Relaxed point defects in Pt13B2 (P-1)

Each is one defect in a periodic cell, named by the atoms that it adds and removes. Nearby atoms may have rearranged, and its site needn't be the most stable one. Unless it was free, the lattice is the bulk crystal's, which may come from another functional.

One interstitial O atom (B10OPt65), relaxed in r2SCAN with the lattice free:
76
Lattice="-0.284 7.6491 -6.7132 9.6819 5.3048 0.3946 -3.0952 -2.5565 -14.6252" pbc="T T T"
Pt 0.699 5.729 -18.998
Pt 2.834 7.325 -18.372
Pt 4.943 8.868 -17.768
Pt 2.709 4.705 -17.389
Pt 6.974 10.458 -16.891
Pt 4.841 6.225 -16.807
Pt -0.533 6.626 -16.768
Pt -2.762 2.547 -16.501
B 0.499 2.409 -16.2
Pt 4.7 3.72 -15.945
Pt -0.688 4.146 -15.841
B 4.861 8.113 -15.822
Pt -2.871 -0.011 -15.608
Pt 1.464 5.694 -15.223
Pt -0.863 1.539 -14.858
Pt 3.515 7.223 -14.491
Pt 1.32 3.125 -14.29
Pt -0.864 -0.944 -13.976
Pt 5.653 8.826 -13.826
Pt 3.482 4.705 -13.716
Pt -1.867 5.126 -13.618
Pt 1.166 0.59 -13.283
Pt 0.241 6.639 -12.969
O 6.273 3.312 -12.883
Pt 5.464 6.293 -12.845
Pt 3.28 2.114 -12.662
B -2.251 -1.778 -12.586
Pt -2.052 2.516 -12.624
B 2.127 3.823 -12.329
Pt 2.353 8.232 -12.267
Pt 0.067 4.112 -12.025
B 6.458 9.543 -11.872
Pt 4.974 3.955 -11.533
Pt 4.404 9.837 -11.549
Pt 2.244 5.717 -11.432
Pt 7.396 5.388 -11.194
Pt -0.098 1.566 -11.092
Pt 4.257 7.288 -10.621
Pt 2.008 3.122 -10.322
Pt 6.379 8.835 -9.882
Pt -1.128 5.003 -9.783
Pt 1.888 0.575 -9.424
Pt 3.947 4.734 -9.419
Pt 1.081 6.563 -9.254
B -0.167 0.864 -9.097
Pt 6.216 6.292 -8.937
Pt 3.943 2.177 -8.706
B 4.186 6.632 -8.583
B 8.667 12.172 -8.461
Pt 8.335 7.881 -8.345
Pt 3.021 8.315 -8.321
Pt 0.811 4.129 -8.113
Pt 6.039 3.774 -7.98
Pt 5.19 9.851 -7.66
Pt 8.155 5.284 -7.347
Pt 2.766 5.761 -7.238
Pt 0.645 1.578 -7.149
Pt -0.016 7.491 -7.121
Pt 7.293 11.349 -7.038
Pt 4.995 7.313 -6.662
Pt 2.789 3.207 -6.496
Pt 7.196 8.886 -6.094
Pt -0.393 5.102 -5.815
Pt 4.828 4.734 -5.745
B 1.46 2.315 -5.171
Pt 6.991 6.275 -5.124
Pt 1.717 6.683 -5.008
B 5.854 8.016 -4.722
Pt 9.088 7.886 -4.468
Pt 6.822 3.789 -4.206
Pt -0.689 -0.014 -4.085
Pt 1.515 4.193 -4.149
Pt 3.663 5.717 -3.522
Pt 1.391 1.562 -3.223
Pt 3.514 3.107 -2.578
Pt 5.665 4.695 -1.936
